Relaxed structures from a DFT study of SiI4 adsorbed on bare C54-TiSi2(001)

They can include metastable forms and reference structures, such as a clean host or a free molecule. Learned potentials proposed many of the starting structures, and made any amorphous part.

A slab (4 I, 65 Si and 32 Ti atoms), relaxed in r2SCAN+rVV10 with the first 48 atoms held:
101
Lattice="12.5473 0 0 -1.763 12.492 0 0 0 27" pbc="T T F"
Si 4.962 0.254 5
Ti 2.242 0.781 5
Si 12.07 1.307 5
Si 9.447 1.816 5
Ti 6.727 2.342 5
Si 4.008 2.869 5
Si 1.384 3.377 5
Ti 11.212 3.904 5
Si 8.493 4.43 5
Si 5.869 4.939 5
Ti 3.15 5.465 5
Si 0.43 5.992 5
Si 10.354 6.5 5
Ti 7.635 7.027 5
Si 4.915 7.553 5
Si 2.292 8.062 5
Ti -0.428 8.588 5
Si 9.4 9.115 5
Si 6.776 9.623 5
Ti 4.057 10.15 5
Si 1.337 10.676 5
Si -1.286 11.184 5
Ti 8.542 11.711 5
Si 5.822 12.238 5
Ti 0 0 7.127
Si 9.828 0.527 7.127
Si 7.204 1.035 7.127
Ti 4.485 1.562 7.127
Si 1.765 2.088 7.127
Si 11.689 2.596 7.127
Ti 8.97 3.123 7.127
Si 6.25 3.65 7.127
Si 3.627 4.158 7.127
Ti 0.907 4.684 7.127
Si 10.735 5.211 7.127
Si 8.112 5.719 7.127
Ti 5.392 6.246 7.127
Si 2.673 6.773 7.127
Si 0.049 7.281 7.127
Ti 9.877 7.808 7.127
Si 7.157 8.334 7.127
Si 4.534 8.842 7.127
Ti 1.815 9.369 7.127
Si -0.905 9.896 7.127
Si 9.019 10.404 7.127
Ti 6.299 10.931 7.127
Si 3.58 11.457 7.127
Si 0.956 11.965 7.127
Si 1.835 5.72 9.241
Ti 11.646 6.251 9.239
Si 0.902 8.293 9.231
Ti 8.093 9.372 9.25
Ti 4.527 12.484 9.244
Si 3.561 0.509 9.316
Si 0.909 1.082 9.259
Ti 10.763 1.562 9.346
Si 8.064 2.059 9.253
Si 5.429 2.546 9.313
Si -0.029 3.694 9.307
Si 9.879 4.184 9.257
Ti 7.172 4.694 9.348
Si 4.473 5.219 9.288
Si 8.922 6.817 9.288
Si 6.301 7.33 9.259
Ti 3.609 7.807 9.258
Si 10.812 8.81 9.288
Si 5.355 9.93 9.292
Si 2.762 10.388 9.284
Ti 0.022 10.925 9.345
Si 9.874 11.434 9.261
Si 7.246 11.926 9.287
Ti 2.72 3.107 9.364
Si 2.129 4.569 11.334
Si 0.531 9.422 11.318
Si -0.447 12.453 11.337
Si 11.275 0.048 11.386
Ti 8.574 0.751 11.396
Si 10.247 3.067 11.378
Si 7.691 3.174 11.36
Ti 4.982 3.902 11.443
Si -0.484 5.051 11.439
Ti 9.355 5.502 11.394
Si 6.635 6.217 11.376
Si 4.061 6.455 11.39
Ti 1.369 7.006 11.39
Si 11.203 7.466 11.438
Si 8.531 8.14 11.438
Ti 5.789 8.647 11.423
Si 3.089 9.085 11.38
Ti 10.377 10.11 11.395
Si 7.635 10.613 11.431
Si 4.966 11.287 11.437
Si 5.826 1.176 11.464
Ti 0.4 2.382 11.474
Ti 2.255 11.62 11.484
Si 3.302 1.667 11.567
I 0.927 11.246 13.975
Si 3.131 1.752 14.182
I 4.639 4.03 14.196
I 0.59 2.53 14.306
I 3.618 1.315 16.655

A slab (4 I, 65 Si and 32 Ti atoms), relaxed in r2SCAN+rVV10 with the first 48 atoms held:
101
Lattice="12.5473 0 0 -1.763 12.492 0 0 0 27" pbc="T T F"
Si 4.962 0.254 5
Ti 2.242 0.781 5
Si 12.07 1.307 5
Si 9.447 1.816 5
Ti 6.727 2.342 5
Si 4.008 2.869 5
Si 1.384 3.377 5
Ti 11.212 3.904 5
Si 8.493 4.43 5
Si 5.869 4.939 5
Ti 3.15 5.465 5
Si 0.43 5.992 5
Si 10.354 6.5 5
Ti 7.635 7.027 5
Si 4.915 7.553 5
Si 2.292 8.062 5
Ti -0.428 8.588 5
Si 9.4 9.115 5
Si 6.776 9.623 5
Ti 4.057 10.15 5
Si 1.337 10.676 5
Si -1.286 11.184 5
Ti 8.542 11.711 5
Si 5.822 12.238 5
Ti 0 0 7.127
Si 9.828 0.527 7.127
Si 7.204 1.035 7.127
Ti 4.485 1.562 7.127
Si 1.765 2.088 7.127
Si 11.689 2.596 7.127
Ti 8.97 3.123 7.127
Si 6.25 3.65 7.127
Si 3.627 4.158 7.127
Ti 0.907 4.684 7.127
Si 10.735 5.211 7.127
Si 8.112 5.719 7.127
Ti 5.392 6.246 7.127
Si 2.673 6.773 7.127
Si 0.049 7.281 7.127
Ti 9.877 7.808 7.127
Si 7.157 8.334 7.127
Si 4.534 8.842 7.127
Ti 1.815 9.369 7.127
Si -0.905 9.896 7.127
Si 9.019 10.404 7.127
Ti 6.299 10.931 7.127
Si 3.58 11.457 7.127
Si 0.956 11.965 7.127
Si 8.074 2.05 9.247
Si 4.489 5.183 9.249
Ti 8.075 9.377 9.239
Si 2.724 10.447 9.249
Ti 4.52 12.489 9.242
Si 3.54 0.55 9.279
Si 0.924 1.057 9.283
Ti 10.757 1.56 9.33
Si 5.427 2.544 9.285
Ti 2.708 3.113 9.251
Si -0.026 3.663 9.323
Si 9.881 4.197 9.266
Si 1.84 5.692 9.297
Ti -0.873 6.237 9.332
Si 8.943 6.82 9.309
Si 6.297 7.314 9.252
Ti 3.604 7.809 9.349
Si 0.901 8.318 9.277
Si 10.813 8.825 9.263
Si 5.353 9.943 9.29
Ti 0.026 10.935 9.298
Si 9.871 11.426 9.251
Si 7.245 11.925 9.285
Ti 7.179 4.685 9.35
Si 10.221 3.052 11.345
Si 11.274 0.064 11.35
Ti 8.581 0.739 11.389
Si 3.202 1.838 11.394
Si 7.665 3.139 11.359
Ti 4.993 3.858 11.378
Si 2.243 4.402 11.385
Si 6.671 6.209 11.369
Si 4.143 6.287 11.361
Si 11.098 7.624 11.366
Ti 5.789 8.636 11.39
Si 3.095 9.338 11.355
Si 0.535 9.508 11.373
Ti 10.373 10.13 11.401
Si 7.649 10.585 11.445
Ti 2.211 11.746 11.41
Si -0.485 12.344 11.377
Si 5.841 1.194 11.451
Ti 0.434 2.336 11.495
Si -0.379 4.896 11.537
Ti 9.325 5.494 11.482
Ti 1.446 7.032 11.471
Si 8.485 8.201 11.455
Si 4.944 11.296 11.453
I 9.192 5.329 14.234
I 1.662 6.942 14.206
I 0.118 2.4 14.27
Si -0.54 5.054 14.277
I -0.548 5.236 16.839

A slab (4 I, 65 Si and 32 Ti atoms), relaxed in r2SCAN+rVV10 with the first 48 atoms held:
101
Lattice="12.5473 0 0 -1.763 12.492 0 0 0 27" pbc="T T F"
Si 4.962 0.254 5
Ti 2.242 0.781 5
Si 12.07 1.307 5
Si 9.447 1.816 5
Ti 6.727 2.342 5
Si 4.008 2.869 5
Si 1.384 3.377 5
Ti 11.212 3.904 5
Si 8.493 4.43 5
Si 5.869 4.939 5
Ti 3.15 5.465 5
Si 0.43 5.992 5
Si 10.354 6.5 5
Ti 7.635 7.027 5
Si 4.915 7.553 5
Si 2.292 8.062 5
Ti -0.428 8.588 5
Si 9.4 9.115 5
Si 6.776 9.623 5
Ti 4.057 10.15 5
Si 1.337 10.676 5
Si -1.286 11.184 5
Ti 8.542 11.711 5
Si 5.822 12.238 5
Ti 0 0 7.127
Si 9.828 0.527 7.127
Si 7.204 1.035 7.127
Ti 4.485 1.562 7.127
Si 1.765 2.088 7.127
Si 11.689 2.596 7.127
Ti 8.97 3.123 7.127
Si 6.25 3.65 7.127
Si 3.627 4.158 7.127
Ti 0.907 4.684 7.127
Si 10.735 5.211 7.127
Si 8.112 5.719 7.127
Ti 5.392 6.246 7.127
Si 2.673 6.773 7.127
Si 0.049 7.281 7.127
Ti 9.877 7.808 7.127
Si 7.157 8.334 7.127
Si 4.534 8.842 7.127
Ti 1.815 9.369 7.127
Si -0.905 9.896 7.127
Si 9.019 10.404 7.127
Ti 6.299 10.931 7.127
Si 3.58 11.457 7.127
Si 0.956 11.965 7.127
Ti 10.778 1.556 9.239
Si 8.042 2.087 9.241
Ti 3.587 7.816 9.244
Ti 0.021 10.928 9.249
Si 7.211 12.007 9.231
Ti 6.268 0.001 9.26
Si 3.577 0.478 9.258
Si 0.955 0.99 9.288
Si 5.403 2.591 9.286
Ti 2.704 3.114 9.348
Si -0.002 3.623 9.257
Si 9.907 4.113 9.306
Si 4.448 5.263 9.313
Si 1.812 5.75 9.253
Ti 11.661 6.246 9.347
Si 8.968 6.726 9.26
Si 6.316 7.297 9.316
Si 0.867 8.374 9.288
Si 10.787 8.866 9.261
Ti 8.092 9.373 9.346
Si 5.353 9.908 9.283
Si 2.759 10.369 9.292
Si 9.848 11.49 9.289
Ti 7.157 4.7 9.364
Si 7.747 3.239 11.335
Si 8.562 7.846 11.339
Si 7.585 10.88 11.317
Si 11.22 0.343 11.439
Ti 8.506 0.801 11.39
Si 5.813 1.361 11.388
Si 3.24 1.589 11.375
Ti 0.522 2.304 11.393
Si 10.36 2.755 11.438
Ti 4.894 3.907 11.442
Si 2.186 4.636 11.361
Si -0.368 4.739 11.379
Ti 1.303 7.058 11.396
Si 11.149 7.759 11.387
Si 3.149 9.013 11.438
Si 0.479 9.69 11.433
Ti 10.285 10.191 11.395
Si 5.028 11.206 11.377
Ti 2.328 11.653 11.422
Si -0.413 12.156 11.44
Ti 9.479 5.424 11.475
Si 4.052 6.634 11.464
Ti 5.861 8.678 11.485
Si 6.577 6.137 11.565
I 7.196 9.058 13.973
I 5.235 3.786 14.196
Si 6.756 6.056 14.181
I 9.296 5.274 14.305
I 6.278 6.495 16.656

A slab (4 I, 65 Si and 32 Ti atoms), relaxed in r2SCAN+rVV10 with the first 48 atoms held:
101
Lattice="12.5473 0 0 -1.763 12.492 0 0 0 27" pbc="T T F"
Si 4.962 0.254 5
Ti 2.242 0.781 5
Si 12.07 1.307 5
Si 9.447 1.816 5
Ti 6.727 2.342 5
Si 4.008 2.869 5
Si 1.384 3.377 5
Ti 11.212 3.904 5
Si 8.493 4.43 5
Si 5.869 4.939 5
Ti 3.15 5.465 5
Si 0.43 5.992 5
Si 10.354 6.5 5
Ti 7.635 7.027 5
Si 4.915 7.553 5
Si 2.292 8.062 5
Ti -0.428 8.588 5
Si 9.4 9.115 5
Si 6.776 9.623 5
Ti 4.057 10.15 5
Si 1.337 10.676 5
Si -1.286 11.184 5
Ti 8.542 11.711 5
Si 5.822 12.238 5
Ti 0 0 7.127
Si 9.828 0.527 7.127
Si 7.204 1.035 7.127
Ti 4.485 1.562 7.127
Si 1.765 2.088 7.127
Si 11.689 2.596 7.127
Ti 8.97 3.123 7.127
Si 6.25 3.65 7.127
Si 3.627 4.158 7.127
Ti 0.907 4.684 7.127
Si 10.735 5.211 7.127
Si 8.112 5.719 7.127
Ti 5.392 6.246 7.127
Si 2.673 6.773 7.127
Si 0.049 7.281 7.127
Ti 9.877 7.808 7.127
Si 7.157 8.334 7.127
Si 4.534 8.842 7.127
Ti 1.815 9.369 7.127
Si -0.905 9.896 7.127
Si 9.019 10.404 7.127
Ti 6.299 10.931 7.127
Si 3.58 11.457 7.127
Si 0.956 11.965 7.127
Ti 6.274 0 9.291
Si 3.589 0.518 9.261
Si 0.924 1.014 9.305
Ti 10.763 1.564 9.302
Si 8.045 2.078 9.271
Si 5.39 2.632 9.262
Ti 2.699 3.133 9.296
Si 0.007 3.619 9.278
Si 9.883 4.142 9.254
Ti 7.192 4.688 9.277
Si 4.484 5.195 9.281
Si 1.83 5.72 9.256
Ti -0.881 6.246 9.348
Si 8.955 6.772 9.256
Si 6.301 7.297 9.281
Ti 3.593 7.804 9.277
Si 0.902 8.349 9.254
Si 10.777 8.873 9.278
Ti 8.086 9.359 9.295
Si 5.395 9.86 9.262
Si 2.74 10.414 9.271
Ti 0.021 10.928 9.302
Si 9.86 11.477 9.305
Si 7.196 11.974 9.261
Si 5.759 1.457 11.323
Si 3.216 1.697 11.333
Si 7.665 3.286 11.344
Si 3.119 9.206 11.344
Si 7.568 10.794 11.333
Si 5.025 11.034 11.323
Si 11.081 0.197 11.415
Si 10.207 2.97 11.359
Si 2.156 4.566 11.359
Si -0.383 4.755 11.401
Ti 9.423 5.447 11.368
Si 6.684 6.087 11.354
Si 4.098 6.404 11.354
Ti 1.361 7.044 11.368
Si 11.165 7.735 11.401
Si 8.628 7.925 11.359
Si 0.577 9.522 11.358
Si -0.297 12.295 11.415
Ti 8.421 0.751 11.513
Ti 0.428 2.256 11.461
Ti 4.937 3.908 11.538
Ti 5.847 8.584 11.539
Ti 10.356 10.236 11.461
Ti 2.364 11.74 11.513
Si 0 -0.001 13.168
I 8.353 0.698 14.144
I 2.428 11.792 14.145
I 4.914 3.829 14.176
I 5.867 8.661 14.177

A slab (4 I, 65 Si and 32 Ti atoms), relaxed in rev-vdW-DF2 with the first 48 atoms held:
101
Lattice="12.6175 0 0 -1.7729 12.5619 0 0 0 27.1512" pbc="T T F"
Si 4.99 0.255 5.028
Ti 2.255 0.785 5.028
Si 12.138 1.314 5.028
Si 9.5 1.826 5.028
Ti 6.765 2.355 5.028
Si 4.03 2.885 5.028
Si 1.392 3.396 5.028
Ti 11.275 3.926 5.028
Si 8.541 4.455 5.028
Si 5.902 4.967 5.028
Ti 3.168 5.496 5.028
Si 0.432 6.026 5.028
Si 10.412 6.536 5.028
Ti 7.678 7.066 5.028
Si 4.942 7.595 5.028
Si 2.305 8.107 5.028
Ti -0.43 8.636 5.028
Si 9.453 9.166 5.028
Si 6.814 9.677 5.028
Ti 4.08 10.207 5.028
Si 1.344 10.736 5.028
Si -1.293 11.247 5.028
Ti 8.59 11.777 5.028
Si 5.855 12.306 5.028
Ti 0 0 7.167
Si 9.883 0.53 7.167
Si 7.244 1.041 7.167
Ti 4.51 1.571 7.167
Si 1.775 2.1 7.167
Si 11.755 2.611 7.167
Ti 9.02 3.141 7.167
Si 6.285 3.67 7.167
Si 3.647 4.181 7.167
Ti 0.912 4.71 7.167
Si 10.795 5.24 7.167
Si 8.157 5.751 7.167
Ti 5.422 6.281 7.167
Si 2.688 6.811 7.167
Si 0.049 7.322 7.167
Ti 9.932 7.852 7.167
Si 7.197 8.381 7.167
Si 4.559 8.892 7.167
Ti 1.825 9.421 7.167
Si -0.91 9.951 7.167
Si 9.069 10.462 7.167
Ti 6.334 10.992 7.167
Si 3.6 11.521 7.167
Si 0.961 12.032 7.167
Ti 6.3 -0.001 9.299
Si 3.598 0.493 9.313
Si 0.947 1.02 9.324
Ti 10.834 1.57 9.295
Si 8.092 2.102 9.295
Si 5.431 2.597 9.346
Si -0.005 3.659 9.308
Si 1.827 5.767 9.303
Si 9.02 6.769 9.313
Ti 3.612 7.854 9.296
Si 0.886 8.398 9.323
Si 10.842 8.9 9.312
Si 5.391 9.974 9.342
Si 2.766 10.429 9.339
Ti 0.018 10.989 9.334
Si 9.912 11.553 9.332
Si 7.244 12.069 9.285
Ti 2.72 3.131 9.386
Si 9.951 4.148 9.355
Ti 7.2 4.724 9.407
Si 4.486 5.281 9.365
Ti 11.727 6.281 9.383
Si 6.344 7.341 9.363
Ti 8.141 9.427 9.393
Ti 8.569 0.805 11.445
Si 3.254 1.632 11.443
Ti 0.501 2.345 11.444
Si 7.773 3.263 11.409
Si 2.215 4.623 11.42
Si -0.381 4.811 11.441
Ti 1.337 7.074 11.445
Si 8.618 7.916 11.406
Ti 10.363 10.241 11.43
Si 7.626 10.92 11.39
Si 11.292 0.322 11.5
Si 5.867 1.319 11.468
Si 10.402 2.806 11.493
Ti 4.942 3.917 11.505
Ti 9.513 5.465 11.531
Si 4.083 6.645 11.524
Si 11.232 7.778 11.453
Ti 5.878 8.719 11.533
Si 3.174 9.08 11.497
Si 0.551 9.64 11.466
Si 5.033 11.313 11.465
Ti 2.318 11.726 11.468
Si -0.488 12.336 11.473
Si 6.639 6.162 11.607
I 7.137 9.096 14.045
I 5.227 3.786 14.248
I 9.383 5.33 14.345
Si 6.787 6.104 14.268
I 6.335 6.481 16.779

A slab (4 I, 65 Si and 32 Ti atoms), relaxed in vdW-DF2 with the first 48 atoms held:
101
Lattice="12.8861 0 0 -1.8106 12.8293 0 0 0 27.729" pbc="T T F"
Si 5.096 0.261 5.135
Ti 2.303 0.802 5.135
Si 12.396 1.342 5.135
Si 9.702 1.865 5.135
Ti 6.909 2.405 5.135
Si 4.116 2.946 5.135
Si 1.421 3.468 5.135
Ti 11.515 4.009 5.135
Si 8.722 4.55 5.135
Si 6.028 5.072 5.135
Ti 3.235 5.613 5.135
Si 0.442 6.154 5.135
Si 10.634 6.676 5.135
Ti 7.841 7.217 5.135
Si 5.048 7.757 5.135
Si 2.354 8.28 5.135
Ti -0.44 8.82 5.135
Si 9.654 9.361 5.135
Si 6.959 9.883 5.135
Ti 4.166 10.424 5.135
Si 1.373 10.964 5.135
Si -1.321 11.486 5.135
Ti 8.773 12.027 5.135
Si 5.979 12.568 5.135
Ti 0 0 7.319
Si 10.093 0.541 7.319
Si 7.399 1.063 7.319
Ti 4.606 1.604 7.319
Si 1.813 2.144 7.319
Si 12.005 2.666 7.319
Ti 9.212 3.207 7.319
Si 6.419 3.749 7.319
Si 3.725 4.27 7.319
Ti 0.931 4.811 7.319
Si 11.025 5.352 7.319
Si 8.331 5.873 7.319
Ti 5.538 6.415 7.319
Si 2.745 6.956 7.319
Si 0.05 7.478 7.319
Ti 10.144 8.019 7.319
Si 7.35 8.559 7.319
Si 4.656 9.081 7.319
Ti 1.864 9.622 7.319
Si -0.929 10.163 7.319
Si 9.262 10.685 7.319
Ti 6.469 11.226 7.319
Si 3.677 11.766 7.319
Si 0.982 12.288 7.319
Si 3.762 0.515 9.477
Si 0.807 1.098 9.499
Si 8.268 2.172 9.467
Ti 2.752 3.214 9.53
Si -0.065 3.796 9.489
Si 10.161 4.252 9.525
Ti 7.365 4.811 9.518
Si 4.635 5.339 9.523
Si 1.871 5.836 9.471
Ti -0.891 6.406 9.543
Si 9.205 6.971 9.514
Si 6.461 7.474 9.534
Ti 3.706 8.023 9.513
Si 0.919 8.617 9.502
Si 11.13 9.031 9.484
Ti 8.327 9.613 9.526
Si 2.813 10.671 9.461
Si 10.274 11.723 9.494
Si 7.304 12.322 9.473
Ti 4.632 12.827 9.531
Ti 11.04 1.587 9.598
Si 5.467 2.654 9.594
Si 5.612 10.17 9.596
Ti 0.038 11.232 9.618
Si 2.325 0.926 11.392
Si 8.74 11.902 11.37
Ti 1.463 7.218 11.547
Ti 8.657 0.841 11.639
Ti 0.337 2.49 11.633
Si 7.738 3.264 11.59
Si 2.334 4.682 11.626
Si 6.877 6.243 11.65
Si 4.189 6.569 11.614
Si 11.339 7.802 11.645
Si 8.76 8.177 11.615
Si 3.356 9.595 11.587
Ti 10.713 10.323 11.63
Ti 2.419 12 11.634
Si 5.707 1.406 11.689
Si 10.264 3.065 11.721
Si -0.19 5.032 11.683
Ti 9.642 5.616 11.727
Si 5.386 11.412 11.696
Ti 5.132 4.078 11.808
Ti 5.923 8.731 11.803
Si 0.866 9.722 11.813
Si 11.209 1.095 12.574
Si -0.139 11.701 12.554
I 4.657 3.865 14.571
I 9.882 5.704 14.607
I 6.189 8.955 14.63
Si 6.94 6.09 15.16
I 6.963 6.08 17.727

A slab (4 I, 65 Si and 32 Ti atoms), relaxed in optB88-vdW with the first 48 atoms held:
101
Lattice="12.6778 0 0 -1.7814 12.6219 0 0 0 27.2808" pbc="T T F"
Si 5.014 0.257 5.052
Ti 2.265 0.789 5.052
Si 12.195 1.321 5.052
Si 9.545 1.835 5.052
Ti 6.797 2.366 5.052
Si 4.05 2.899 5.052
Si 1.398 3.412 5.052
Ti 11.329 3.945 5.052
Si 8.581 4.476 5.052
Si 5.93 4.99 5.052
Ti 3.183 5.522 5.052
Si 0.434 6.054 5.052
Si 10.462 6.568 5.052
Ti 7.714 7.1 5.052
Si 4.966 7.632 5.052
Si 2.316 8.146 5.052
Ti -0.433 8.677 5.052
Si 9.498 9.21 5.052
Si 6.847 9.723 5.052
Ti 4.099 10.256 5.052
Si 1.351 10.787 5.052
Si -1.299 11.3 5.052
Ti 8.631 11.833 5.052
Si 5.883 12.365 5.052
Ti 0 0 7.201
Si 9.93 0.532 7.201
Si 7.279 1.046 7.201
Ti 4.532 1.578 7.201
Si 1.783 2.11 7.201
Si 11.811 2.623 7.201
Ti 9.063 3.156 7.201
Si 6.315 3.688 7.201
Si 3.665 4.201 7.201
Ti 0.916 4.733 7.201
Si 10.847 5.265 7.201
Si 8.196 5.779 7.201
Ti 5.448 6.311 7.201
Si 2.701 6.843 7.201
Si 0.049 7.357 7.201
Ti 9.98 7.889 7.201
Si 7.231 8.421 7.201
Si 4.581 8.934 7.201
Ti 1.834 9.466 7.201
Si -0.914 9.999 7.201
Si 9.113 10.512 7.201
Ti 6.364 11.045 7.201
Si 3.617 11.576 7.201
Si 0.966 12.089 7.201
Si 3.623 0.496 9.343
Ti 10.884 1.569 9.325
Si 0.009 3.662 9.346
Si 1.819 5.804 9.338
Ti 3.625 7.901 9.325
Si 10.879 8.964 9.34
Ti 0.019 11.046 9.331
Si 7.276 12.113 9.341
Si 0.949 0.993 9.38
Si 8.124 2.133 9.352
Si 5.441 2.647 9.371
Ti 2.722 3.157 9.448
Si 10.001 4.152 9.403
Ti 7.247 4.741 9.416
Si 4.511 5.308 9.4
Ti -0.891 6.31 9.444
Si 9.067 6.802 9.358
Si 6.384 7.348 9.408
Si 0.887 8.477 9.373
Ti 8.179 9.465 9.426
Si 5.441 9.973 9.376
Si 2.783 10.474 9.377
Si 9.951 11.621 9.375
Ti 4.555 12.62 9.397
Ti 8.554 0.806 11.482
Si 5.817 1.467 11.486
Si 3.232 1.599 11.478
Ti 0.512 2.319 11.475
Si 7.844 3.34 11.48
Si 2.177 4.699 11.476
Si -0.376 4.771 11.488
Si 4.071 6.653 11.52
Ti 1.319 7.145 11.466
Si 11.307 7.879 11.479
Si 8.724 7.95 11.456
Si 3.149 9.144 11.528
Ti 10.369 10.295 11.471
Si 7.657 10.986 11.465
Si 5.086 11.182 11.488
Ti 2.364 11.797 11.492
Si 11.313 0.362 11.571
Si 10.467 2.734 11.583
Ti 4.9 3.953 11.572
Ti 9.614 5.492 11.579
Si 6.715 6.106 11.609
Ti 5.926 8.678 11.599
Si 0.483 9.849 11.577
Si -0.418 12.236 11.581
I 4.656 3.986 14.306
I 9.777 5.619 14.344
I 6.355 8.702 14.365
Si 6.924 5.955 14.45
I 6.894 5.788 17.021

The free adsorbate (4 I and 1 Si atoms), relaxed in optB88-vdW:
5
pbc="F F F"
Si 0 0 0
I -1.63 -1.09 -1.481
I 2.21 0.001 -1.075
I -0.702 2.315 0.428
I 0.123 -1.226 2.127

A slab (4 I, 65 Si and 32 Ti atoms), relaxed in rev-vdW-DF2 with the first 48 atoms held:
101
Lattice="12.6175 0 0 -1.7729 12.5619 0 0 0 27.1512" pbc="T T F"
Si 4.99 0.255 5.028
Ti 2.255 0.785 5.028
Si 12.138 1.314 5.028
Si 9.5 1.826 5.028
Ti 6.765 2.355 5.028
Si 4.03 2.885 5.028
Si 1.392 3.396 5.028
Ti 11.275 3.926 5.028
Si 8.541 4.455 5.028
Si 5.902 4.967 5.028
Ti 3.168 5.496 5.028
Si 0.432 6.026 5.028
Si 10.412 6.536 5.028
Ti 7.678 7.066 5.028
Si 4.942 7.595 5.028
Si 2.305 8.107 5.028
Ti -0.43 8.636 5.028
Si 9.453 9.166 5.028
Si 6.814 9.677 5.028
Ti 4.08 10.207 5.028
Si 1.344 10.736 5.028
Si -1.293 11.247 5.028
Ti 8.59 11.777 5.028
Si 5.855 12.306 5.028
Ti 0 0 7.167
Si 9.883 0.53 7.167
Si 7.244 1.041 7.167
Ti 4.51 1.571 7.167
Si 1.775 2.1 7.167
Si 11.755 2.611 7.167
Ti 9.02 3.141 7.167
Si 6.285 3.67 7.167
Si 3.647 4.181 7.167
Ti 0.912 4.71 7.167
Si 10.795 5.24 7.167
Si 8.157 5.751 7.167
Ti 5.422 6.281 7.167
Si 2.688 6.811 7.167
Si 0.049 7.322 7.167
Ti 9.932 7.852 7.167
Si 7.197 8.381 7.167
Si 4.559 8.892 7.167
Ti 1.825 9.421 7.167
Si -0.91 9.951 7.167
Si 9.069 10.462 7.167
Ti 6.334 10.992 7.167
Si 3.6 11.521 7.167
Si 0.961 12.032 7.167
Ti 6.309 0 9.338
Si 3.614 0.528 9.314
Si 8.097 2.089 9.322
Si 5.417 2.642 9.316
Ti 2.715 3.151 9.342
Si 0.012 3.643 9.33
Si 9.933 4.163 9.306
Ti 7.233 4.713 9.328
Si 4.517 5.225 9.334
Si 1.832 5.749 9.307
Si 9.013 6.813 9.307
Si 6.329 7.337 9.334
Ti 3.613 7.849 9.328
Si 0.912 8.399 9.306
Si 10.833 8.918 9.33
Ti 8.13 9.411 9.341
Si 5.428 9.92 9.316
Si 2.748 10.473 9.322
Si 7.231 12.033 9.314
Si 0.92 1.018 9.357
Ti 10.822 1.574 9.35
Ti -0.886 6.281 9.393
Ti 0.023 10.988 9.35
Si 9.926 11.544 9.357
Si 5.789 1.451 11.394
Si 3.223 1.718 11.405
Si 10.273 2.982 11.434
Si 7.707 3.304 11.411
Si 2.169 4.579 11.429
Ti 9.473 5.479 11.42
Si 6.723 6.114 11.422
Si 4.119 6.448 11.422
Ti 1.371 7.082 11.42
Si 8.675 7.983 11.429
Si 3.137 9.257 11.412
Si 0.571 9.579 11.434
Si 7.622 10.843 11.405
Si 5.055 11.111 11.394
Si 11.14 0.211 11.481
Ti 0.426 2.273 11.512
Si -0.386 4.8 11.467
Si 11.229 7.761 11.467
Ti 10.419 10.288 11.512
Si -0.295 12.351 11.481
Ti 8.471 0.753 11.56
Ti 4.967 3.928 11.586
Ti 5.877 8.634 11.587
Ti 2.375 11.809 11.56
Si 0 -0.001 13.243
I 8.405 0.7 14.194
I 4.953 3.847 14.226
I 5.888 8.714 14.226
I 2.437 11.861 14.194

A slab (4 I, 65 Si and 32 Ti atoms), relaxed in vdW-DF2 with the first 48 atoms held:
101
Lattice="12.8861 0 0 -1.8106 12.8293 0 0 0 27.729" pbc="T T F"
Si 5.096 0.261 5.135
Ti 2.303 0.802 5.135
Si 12.396 1.342 5.135
Si 9.702 1.865 5.135
Ti 6.909 2.405 5.135
Si 4.116 2.946 5.135
Si 1.421 3.468 5.135
Ti 11.515 4.009 5.135
Si 8.722 4.55 5.135
Si 6.028 5.072 5.135
Ti 3.235 5.613 5.135
Si 0.442 6.154 5.135
Si 10.634 6.676 5.135
Ti 7.841 7.217 5.135
Si 5.048 7.757 5.135
Si 2.354 8.28 5.135
Ti -0.44 8.82 5.135
Si 9.654 9.361 5.135
Si 6.959 9.883 5.135
Ti 4.166 10.424 5.135
Si 1.373 10.964 5.135
Si -1.321 11.486 5.135
Ti 8.773 12.027 5.135
Si 5.979 12.568 5.135
Ti 0 0 7.319
Si 10.093 0.541 7.319
Si 7.399 1.063 7.319
Ti 4.606 1.604 7.319
Si 1.813 2.144 7.319
Si 12.005 2.666 7.319
Ti 9.212 3.207 7.319
Si 6.419 3.749 7.319
Si 3.725 4.27 7.319
Ti 0.931 4.811 7.319
Si 11.025 5.352 7.319
Si 8.331 5.873 7.319
Ti 5.538 6.415 7.319
Si 2.745 6.956 7.319
Si 0.05 7.478 7.319
Ti 10.144 8.019 7.319
Si 7.35 8.559 7.319
Si 4.656 9.081 7.319
Ti 1.864 9.622 7.319
Si -0.929 10.163 7.319
Si 9.262 10.685 7.319
Ti 6.469 11.226 7.319
Si 3.677 11.766 7.319
Si 0.982 12.288 7.319
Ti 6.443 0 9.527
Si 3.706 0.543 9.499
Si 0.93 1.026 9.542
Si 8.278 2.123 9.507
Si 5.525 2.697 9.505
Ti 2.768 3.223 9.541
Si 0.018 3.729 9.515
Si 10.13 4.238 9.484
Ti 7.389 4.808 9.534
Si 4.624 5.328 9.522
Si 1.867 5.856 9.488
Si 9.209 6.973 9.488
Si 6.452 7.501 9.522
Ti 3.687 8.021 9.534
Si 0.946 8.591 9.483
Si 11.058 9.1 9.515
Ti 8.308 9.607 9.541
Si 5.551 10.132 9.505
Si 2.798 10.706 9.507
Si 10.146 11.803 9.542
Si 7.37 12.286 9.499
Ti 11.052 1.608 9.555
Ti -0.905 6.415 9.605
Ti 0.024 11.221 9.555
Si 5.888 1.496 11.603
Si 3.288 1.728 11.608
Si 7.898 3.319 11.619
Ti 9.676 5.598 11.587
Si 6.851 6.295 11.631
Si 4.222 6.534 11.631
Ti 1.399 7.231 11.587
Si 3.178 9.509 11.619
Si 7.787 11.101 11.608
Si 5.187 11.333 11.603
Si 11.375 0.193 11.71
Ti 0.42 2.315 11.691
Si 10.476 3.096 11.661
Si 2.184 4.716 11.669
Si -0.374 4.849 11.704
Si 11.448 7.979 11.704
Si 8.89 8.113 11.669
Si 0.599 9.733 11.661
Ti 10.656 10.514 11.691
Si -0.3 12.636 11.71
Ti 8.652 0.755 11.794
Ti 5.083 4.007 11.817
Ti 5.992 8.822 11.817
Ti 2.424 12.073 11.795
Si 0 -0.001 13.476
I 8.624 0.754 14.507
I 5.082 3.97 14.528
I 5.991 8.858 14.529
I 2.448 12.074 14.508
